Relaxed surfaces of Cu2GeO4 (I41/amd)

Miller indices refer to the conventional cell with roughly a = 5.6 Å, c = 10.4 Å. A slab's termination, or an adsorbate's site, needn't be the most stable one. Unless it was free, the lattice is the bulk crystal's, which may come from another functional.

A (112) slab (16 Cu, 8 Ge and 32 O atoms), relaxed in r2SCAN:
56
Lattice="6.2825 0 0 0 7.8579 0 0 0 26.5922" pbc="T T F"
O 2.701 0.205 7.155
Cu 2.535 2.049 7.303
O 2.442 3.866 7.271
O 0.627 1.648 7.671
Cu 1.226 7.777 8.286
O 4.168 5.855 8.475
O 4.274 1.825 8.626
Ge 2.723 4.838 8.645
Cu 3.941 7.725 8.559
O 1.396 6.019 8.897
Ge 5.957 2.191 9.038
Cu 5.892 5.566 9.116
O 6.095 3.742 9.835
O 0.221 0.784 10.079
O 2.99 3.893 10.129
Cu 3.192 1.983 10.255
O 3.514 0.131 10.436
O 5.134 5.967 11.471
O 1.965 2.154 11.721
Cu 5.24 4.107 11.7
Ge 0.461 1.237 11.806
Cu 2.069 4.073 11.803
Ge 3.704 6.936 11.817
O 2.229 5.969 11.933
O 5.298 2.232 11.995
O 0.577 0.117 13.134
O 3.851 0.155 13.235
Cu 0.794 6.042 13.193
Cu 3.993 2.113 13.399
O 0.937 4.084 13.357
O 4.211 4.046 13.459
O 5.773 6.161 14.597
O 2.559 2.04 14.659
Cu 2.719 0.144 14.789
Ge 1.083 3.007 14.775
Ge 4.327 5.166 14.786
Cu 5.83 0.178 14.892
O 2.822 6.083 14.871
O 5.936 2.038 15.121
O 1.274 4.06 16.156
Cu 1.595 5.912 16.337
O 4.567 4.713 16.513
O 1.798 7.822 16.464
O 4.975 7.671 16.757
Cu 5.178 1.637 17.477
Ge 5.113 6.12 17.554
O 3.392 2.09 17.696
Ge 2.065 0.909 17.947
Cu 0.847 3.796 18.033
O 0.514 5.754 17.966
O 0.62 1.926 18.117
Cu 3.562 3.848 18.306
O 4.16 5.577 18.921
Cu 2.253 5.977 19.289
O 2.346 7.795 19.321
O 2.087 4.134 19.438

A (112) slab with H added as an adsorbate (16 Cu, 8 Ge, 1 H and 32 O atoms, net moment 1 μB), relaxed in r2SCAN with the first 39 atoms held:
57
Lattice="6.2825 0 0 0 7.8579 0 0 0 26.5922" pbc="T T F"
O 2.701 0.205 5.905
O 2.442 3.866 6.021
Cu 2.535 2.049 6.053
O 0.627 1.648 6.421
Cu 1.226 7.777 7.036
O 4.168 5.855 7.225
Cu 3.941 7.725 7.309
O 4.274 1.825 7.376
Ge 2.723 4.838 7.395
O 1.396 6.019 7.647
Ge 5.957 2.191 7.788
Cu 5.892 5.566 7.866
O 6.095 3.742 8.585
O 0.221 0.784 8.829
O 2.99 3.893 8.879
Cu 3.192 1.983 9.005
O 3.514 0.131 9.186
O 5.134 5.967 10.221
O 1.965 2.154 10.471
Cu 5.24 4.107 10.45
Ge 0.461 1.237 10.556
Cu 2.069 4.073 10.553
Ge 3.704 6.936 10.567
O 5.298 2.232 10.745
O 2.229 5.969 10.683
O 0.577 0.117 11.884
Cu 0.794 6.042 11.943
O 3.851 0.155 11.985
Cu 3.993 2.113 12.149
O 0.937 4.084 12.107
O 4.211 4.046 12.209
O 5.773 6.161 13.347
O 2.559 2.04 13.409
Cu 2.719 0.144 13.539
Ge 1.083 3.007 13.525
Ge 4.327 5.166 13.536
Cu 5.83 0.178 13.642
O 2.822 6.083 13.621
O 5.936 2.038 13.871
O 1.346 4.018 14.94
Cu 1.578 5.876 15.082
O 4.559 4.701 15.241
O 1.736 7.792 15.193
O 4.939 7.643 15.536
Cu 5.088 1.615 16.318
Ge 5.06 6.086 16.3
O 3.3 2.048 16.44
Ge 1.979 0.892 16.657
Cu 0.643 3.747 16.746
O 0.465 5.69 16.722
O 0.548 1.901 16.905
Cu 3.606 3.729 17.12
O 4.097 5.536 17.675
Cu 2.229 6.003 18.04
O 2.254 7.799 18.066
O 1.923 4.131 18.301
H 1.917 3.706 19.164
